Relaxed structures: P63/mmc BN(0001) on F-43m GaP(111)A

9 cells of BN(0001) on 4 of GaP(111)A, with [2-1-10] along [10-1]; the film is strained by +2.4% and +2.4% in the plane and +0.4% along its normal. The learned potential PET-MAD placed the film on the substrate, for up to three pairs of terminations. DFT then relaxed up to 6 Å on each side of the interface, with the rest of the substrate held and the rest of the film rigid, and the same atoms of each slab alone.

The interface (54 B, 32 Ga, 54 N and 32 P atoms), relaxed in r2SCAN+rVV10:
172
Lattice="7.6854 0 0 3.8427 6.6558 0 0 0 57.6" pbc="T T F"
Ga 1.923 3.33 7.079
P 5.766 1.111 8.053
P 1.926 1.244 8.243
P 3.729 4.374 8.243
P 7.8 4.372 8.243
Ga 5.764 5.55 8.581
Ga 3.981 2.145 9.109
Ga 7.555 2.142 9.105
Ga 9.608 5.703 9.107
P 5.77 5.548 11.146
P 3.853 2.216 11.434
P 7.681 2.215 11.432
P 9.611 5.558 11.432
Ga 1.923 3.331 12.144
Ga 5.767 3.366 12.128
Ga 3.88 6.639 12.129
Ga 7.657 6.64 12.129
P 0 0 14.496
P 3.843 0 14.496
P 1.921 3.328 14.496
P 5.764 3.328 14.496
Ga 1.921 1.109 15.281
Ga 5.764 1.109 15.281
Ga 3.843 4.437 15.281
Ga 7.685 4.437 15.281
P 1.921 1.109 17.634
P 5.764 1.109 17.634
P 3.843 4.437 17.634
P 7.685 4.437 17.634
Ga 3.843 2.219 18.418
Ga 7.685 2.219 18.418
Ga 5.764 5.546 18.418
Ga 9.607 5.546 18.418
P 3.843 2.219 20.771
P 7.685 2.219 20.771
P 5.764 5.546 20.771
P 9.607 5.546 20.771
Ga 0 0 21.556
Ga 3.843 0 21.556
Ga 1.921 3.328 21.556
Ga 5.764 3.328 21.556
P 0 0 23.909
P 3.843 0 23.909
P 1.921 3.328 23.909
P 5.764 3.328 23.909
Ga 1.921 1.109 24.693
Ga 5.764 1.109 24.693
Ga 3.843 4.437 24.693
Ga 7.685 4.437 24.693
P 1.913 1.104 27.047
P 5.77 1.103 27.047
P 3.84 4.444 27.047
P 7.685 4.436 27.056
Ga 3.841 2.217 27.794
Ga 7.683 2.21 27.88
Ga 5.756 5.548 27.879
Ga 9.612 5.549 27.885
P 3.838 2.216 30.204
P 7.681 1.969 30.269
P 5.545 5.668 30.266
P 9.817 5.668 30.279
Ga 5.903 3.409 30.384
Ga 9.459 3.407 30.375
Ga 7.68 6.488 30.376
B 3.606 0.661 33.749
B 4.884 2.874 33.742
B 7.45 2.872 33.736
N 6.167 3.616 33.715
N 8.732 3.615 33.732
B 6.164 5.099 33.734
B 8.735 5.097 33.747
N 7.45 5.836 33.73
B 1.043 0.657 33.754
B 6.17 0.657 33.761
N 2.325 1.397 33.75
N 4.888 1.397 33.753
N 7.449 1.397 33.77
B 2.328 2.874 33.75
N 3.606 3.616 33.751
B 3.607 5.097 33.76
N 4.887 5.835 33.767
N 10.011 5.835 33.779
N 1.021 0.672 37.059
N 3.583 0.671 37.057
N 6.145 0.672 37.059
B 2.302 1.411 37.058
B 4.864 1.411 37.058
B 7.426 1.411 37.058
N 2.302 2.89 37.057
N 4.864 2.89 37.057
N 7.425 2.89 37.057
B 3.583 3.63 37.058
B 6.145 3.63 37.058
B 8.706 3.63 37.058
N 3.583 5.109 37.059
N 6.144 5.109 37.057
N 8.706 5.109 37.057
B 4.864 5.849 37.058
B 7.426 5.848 37.058
B 9.987 5.849 37.058
B 1.01 0.673 40.322
B 3.572 0.673 40.322
B 6.134 0.673 40.322
N 2.291 1.413 40.322
N 4.853 1.413 40.322
N 7.415 1.413 40.322
B 2.291 2.892 40.322
B 4.853 2.892 40.322
B 7.415 2.892 40.322
N 3.572 3.631 40.322
N 6.134 3.631 40.322
N 8.696 3.631 40.322
B 3.572 5.11 40.322
B 6.134 5.11 40.322
B 8.696 5.11 40.322
N 4.853 5.85 40.322
N 7.415 5.85 40.322
N 9.977 5.85 40.322
N 1.01 0.673 43.572
N 3.572 0.673 43.572
N 6.134 0.673 43.572
B 2.291 1.413 43.572
B 4.853 1.413 43.572
B 7.415 1.413 43.572
N 2.291 2.892 43.572
N 4.853 2.892 43.572
N 7.415 2.892 43.572
B 3.572 3.631 43.572
B 6.134 3.631 43.572
B 8.696 3.631 43.572
N 3.572 5.11 43.572
N 6.134 5.11 43.572
N 8.696 5.11 43.572
B 4.853 5.85 43.572
B 7.415 5.85 43.572
B 9.977 5.85 43.572
B 1.01 0.67 46.966
B 3.571 0.67 46.966
B 6.133 0.67 46.966
N 2.29 1.409 46.966
N 4.852 1.409 46.966
N 7.414 1.409 46.966
B 2.291 2.888 46.966
B 4.852 2.888 46.966
B 7.414 2.888 46.966
N 3.571 3.628 46.966
N 6.133 3.628 46.966
N 8.695 3.628 46.966
B 3.571 5.107 46.966
B 6.133 5.107 46.966
B 8.695 5.107 46.966
N 4.852 5.846 46.966
N 7.414 5.846 46.966
N 9.976 5.846 46.966
N 1.024 0.674 50.336
N 3.586 0.674 50.336
N 6.148 0.674 50.336
B 2.305 1.413 50.334
B 4.867 1.413 50.334
B 7.429 1.413 50.334
N 2.305 2.893 50.336
N 4.867 2.893 50.336
N 7.429 2.893 50.336
B 3.586 3.632 50.334
B 6.148 3.632 50.334
B 8.71 3.632 50.334
N 3.586 5.111 50.336
N 6.148 5.111 50.336
N 8.709 5.111 50.336
B 4.867 5.851 50.334
B 7.429 5.851 50.334
B 9.991 5.851 50.334

The strained slab of P63/mmc BN(0001) alone (54 B and 54 N atoms), relaxed in r2SCAN+rVV10:
108
Lattice="7.6854 0 0 3.8427 6.6558 0 0 0 30.24" pbc="T T F"
B 0.999 0.685 6.731
B 3.561 0.685 6.731
B 6.123 0.685 6.731
N 2.28 1.424 6.729
N 4.842 1.425 6.729
N 7.403 1.425 6.729
B 2.28 2.903 6.731
B 4.842 2.903 6.731
B 7.404 2.903 6.731
N 3.561 3.643 6.729
N 6.122 3.643 6.729
N 8.684 3.643 6.729
B 3.561 5.122 6.731
B 6.123 5.122 6.731
B 8.685 5.122 6.731
N 4.842 5.862 6.729
N 7.403 5.862 6.729
N 9.965 5.862 6.729
N 0.998 0.685 10.102
N 3.56 0.685 10.102
N 6.122 0.685 10.102
B 2.279 1.425 10.103
B 4.841 1.425 10.103
B 7.403 1.425 10.103
N 2.279 2.904 10.102
N 4.841 2.904 10.102
N 7.403 2.904 10.102
B 3.56 3.643 10.103
B 6.122 3.643 10.103
B 8.684 3.643 10.103
N 3.56 5.122 10.102
N 6.122 5.122 10.102
N 8.684 5.122 10.102
B 4.841 5.862 10.103
B 7.403 5.862 10.103
B 9.965 5.862 10.103
B 0.987 0.688 13.498
B 3.549 0.688 13.498
B 6.111 0.688 13.498
N 2.268 1.428 13.498
N 4.83 1.428 13.498
N 7.392 1.428 13.498
B 2.268 2.907 13.498
B 4.83 2.907 13.498
B 7.392 2.907 13.498
N 3.549 3.646 13.498
N 6.111 3.646 13.498
N 8.672 3.646 13.498
B 3.549 5.126 13.498
B 6.111 5.126 13.498
B 8.673 5.126 13.498
N 4.83 5.865 13.498
N 7.392 5.865 13.498
N 9.954 5.865 13.498
N 0.987 0.688 16.747
N 3.549 0.688 16.747
N 6.111 0.688 16.747
B 2.268 1.428 16.747
B 4.83 1.428 16.747
B 7.392 1.428 16.747
N 2.268 2.907 16.747
N 4.83 2.907 16.747
N 7.392 2.907 16.747
B 3.549 3.646 16.747
B 6.111 3.646 16.747
B 8.672 3.646 16.747
N 3.549 5.126 16.747
N 6.111 5.126 16.747
N 8.673 5.126 16.747
B 4.83 5.865 16.747
B 7.392 5.865 16.747
B 9.954 5.865 16.747
B 0.986 0.685 20.142
B 3.548 0.685 20.142
B 6.11 0.685 20.142
N 2.267 1.425 20.141
N 4.829 1.425 20.141
N 7.391 1.425 20.141
B 2.267 2.904 20.142
B 4.829 2.904 20.142
B 7.391 2.904 20.142
N 3.548 3.643 20.141
N 6.11 3.643 20.141
N 8.671 3.643 20.141
B 3.548 5.122 20.142
B 6.11 5.122 20.142
B 8.672 5.122 20.142
N 4.829 5.862 20.141
N 7.391 5.862 20.141
N 9.952 5.862 20.141
N 1.001 0.689 23.511
N 3.562 0.689 23.511
N 6.124 0.689 23.511
B 2.282 1.429 23.51
B 4.844 1.429 23.51
B 7.405 1.429 23.51
N 2.281 2.908 23.511
N 4.843 2.908 23.511
N 7.405 2.908 23.511
B 3.563 3.647 23.51
B 6.125 3.647 23.51
B 8.686 3.647 23.51
N 3.562 5.127 23.511
N 6.124 5.127 23.511
N 8.686 5.127 23.511
B 4.844 5.866 23.51
B 7.405 5.866 23.51
B 9.967 5.866 23.51

The interface (54 B, 32 Ga, 54 N and 32 P atoms), relaxed in r2SCAN+rVV10:
172
Lattice="7.6854 0 0 3.8427 6.6558 0 0 0 57.6" pbc="T T F"
P 1.968 1.134 6.914
P 5.723 1.132 6.912
P 3.847 4.384 6.91
Ga 7.689 1.789 7.929
Ga 3.846 2.219 7.908
Ga 5.399 5.758 7.924
Ga 9.983 5.757 7.928
P 7.688 2.243 10.249
P 5.787 5.536 10.247
P 9.59 5.536 10.247
P 3.846 2.219 10.268
Ga 0.003 0.001 11.039
Ga 3.846 0.019 11.034
Ga 1.941 3.321 11.035
Ga 5.75 3.321 11.035
P 0 0 13.396
P 3.843 0 13.396
P 1.921 3.328 13.396
P 5.764 3.328 13.396
Ga 1.921 1.109 14.18
Ga 5.764 1.109 14.18
Ga 3.843 4.437 14.18
Ga 7.685 4.437 14.18
P 1.921 1.109 16.533
P 5.764 1.109 16.533
P 3.843 4.437 16.533
P 7.685 4.437 16.533
Ga 3.843 2.219 17.318
Ga 7.685 2.219 17.318
Ga 5.764 5.546 17.318
Ga 9.607 5.546 17.318
P 3.843 2.219 19.671
P 7.685 2.219 19.671
P 5.764 5.546 19.671
P 9.607 5.546 19.671
Ga 0 0 20.455
Ga 3.843 0 20.455
Ga 1.921 3.328 20.455
Ga 5.764 3.328 20.455
P 0 0 22.808
P 3.843 0 22.808
P 1.921 3.328 22.808
P 5.764 3.328 22.808
Ga 1.921 1.109 23.593
Ga 5.764 1.109 23.593
Ga 3.843 4.437 23.593
Ga 7.685 4.437 23.593
P 1.923 1.11 25.912
P 5.766 1.048 25.953
P 3.79 4.47 25.953
P 7.741 4.47 25.953
Ga 3.864 2.231 26.614
Ga 7.668 2.231 26.614
Ga 5.766 5.526 26.615
Ga 9.608 5.548 27.021
P 3.835 2.214 28.943
P 7.7 2.214 28.943
P 5.768 5.561 28.944
Ga 5.767 3.33 29.187
P 9.612 5.548 29.584
Ga 0.208 0.12 30.018
Ga 3.644 0.119 30.017
Ga 1.925 3.095 30.017
P 1.927 1.112 31.456
B 1.93 1.132 34.216
B 4.49 1.135 34.225
B 7.055 1.135 34.226
N 5.772 1.873 34.202
B 3.212 3.349 34.225
B 8.334 3.348 34.226
B 5.772 3.351 34.209
N 4.492 4.091 34.203
N 7.054 4.09 34.203
N 9.616 4.09 34.198
B 4.495 5.571 34.227
B 7.051 5.569 34.227
B 9.616 5.57 34.193
N 8.334 6.309 34.198
N 10.897 6.31 34.199
N 3.216 1.876 34.265
N 8.329 1.875 34.266
N 5.773 6.303 34.268
N 1.932 1.14 37.447
N 4.494 1.14 37.443
N 7.056 1.139 37.443
B 3.213 1.879 37.443
B 5.775 1.879 37.443
B 8.337 1.879 37.443
N 3.213 3.359 37.443
N 5.776 3.359 37.441
N 8.337 3.359 37.443
B 4.494 4.098 37.443
B 7.056 4.099 37.443
B 9.618 4.098 37.443
N 4.494 5.577 37.443
N 7.056 5.578 37.443
N 9.618 5.577 37.442
B 5.775 6.317 37.443
B 8.337 6.317 37.443
B 10.899 6.316 37.443
B 1.932 1.139 40.699
B 4.494 1.139 40.699
B 7.056 1.139 40.699
N 3.213 1.879 40.699
N 5.775 1.879 40.699
N 8.337 1.879 40.699
B 3.213 3.358 40.699
B 5.775 3.358 40.699
B 8.337 3.358 40.699
N 4.494 4.097 40.699
N 7.056 4.097 40.699
N 9.618 4.097 40.699
B 4.494 5.576 40.699
B 7.056 5.576 40.699
B 9.618 5.576 40.699
N 5.775 6.316 40.699
N 8.337 6.316 40.699
N 10.898 6.316 40.699
N 1.932 1.139 43.948
N 4.494 1.139 43.948
N 7.056 1.139 43.948
B 3.213 1.879 43.948
B 5.775 1.879 43.948
B 8.337 1.879 43.948
N 3.213 3.358 43.948
N 5.775 3.358 43.948
N 8.337 3.358 43.948
B 4.494 4.097 43.948
B 7.056 4.097 43.948
B 9.618 4.097 43.948
N 4.494 5.576 43.948
N 7.056 5.576 43.948
N 9.618 5.576 43.948
B 5.775 6.316 43.948
B 8.337 6.316 43.948
B 10.898 6.316 43.948
B 1.931 1.136 47.343
B 4.493 1.136 47.343
B 7.055 1.136 47.343
N 3.212 1.875 47.343
N 5.774 1.875 47.343
N 8.336 1.875 47.343
B 3.212 3.355 47.343
B 5.774 3.355 47.343
B 8.336 3.355 47.343
N 4.493 4.094 47.343
N 7.055 4.094 47.343
N 9.616 4.094 47.343
B 4.493 5.573 47.343
B 7.055 5.573 47.343
B 9.617 5.573 47.343
N 5.774 6.313 47.343
N 8.335 6.313 47.343
N 10.897 6.313 47.343
N 1.946 1.14 50.713
N 4.507 1.14 50.713
N 7.069 1.14 50.713
B 3.227 1.88 50.711
B 5.789 1.88 50.711
B 8.35 1.88 50.711
N 3.227 3.359 50.713
N 5.788 3.359 50.713
N 8.35 3.359 50.713
B 4.508 4.098 50.711
B 7.069 4.098 50.711
B 9.631 4.098 50.711
N 4.507 5.577 50.713
N 7.069 5.577 50.713
N 9.631 5.577 50.713
B 5.789 6.317 50.711
B 8.35 6.317 50.711
B 10.912 6.317 50.711
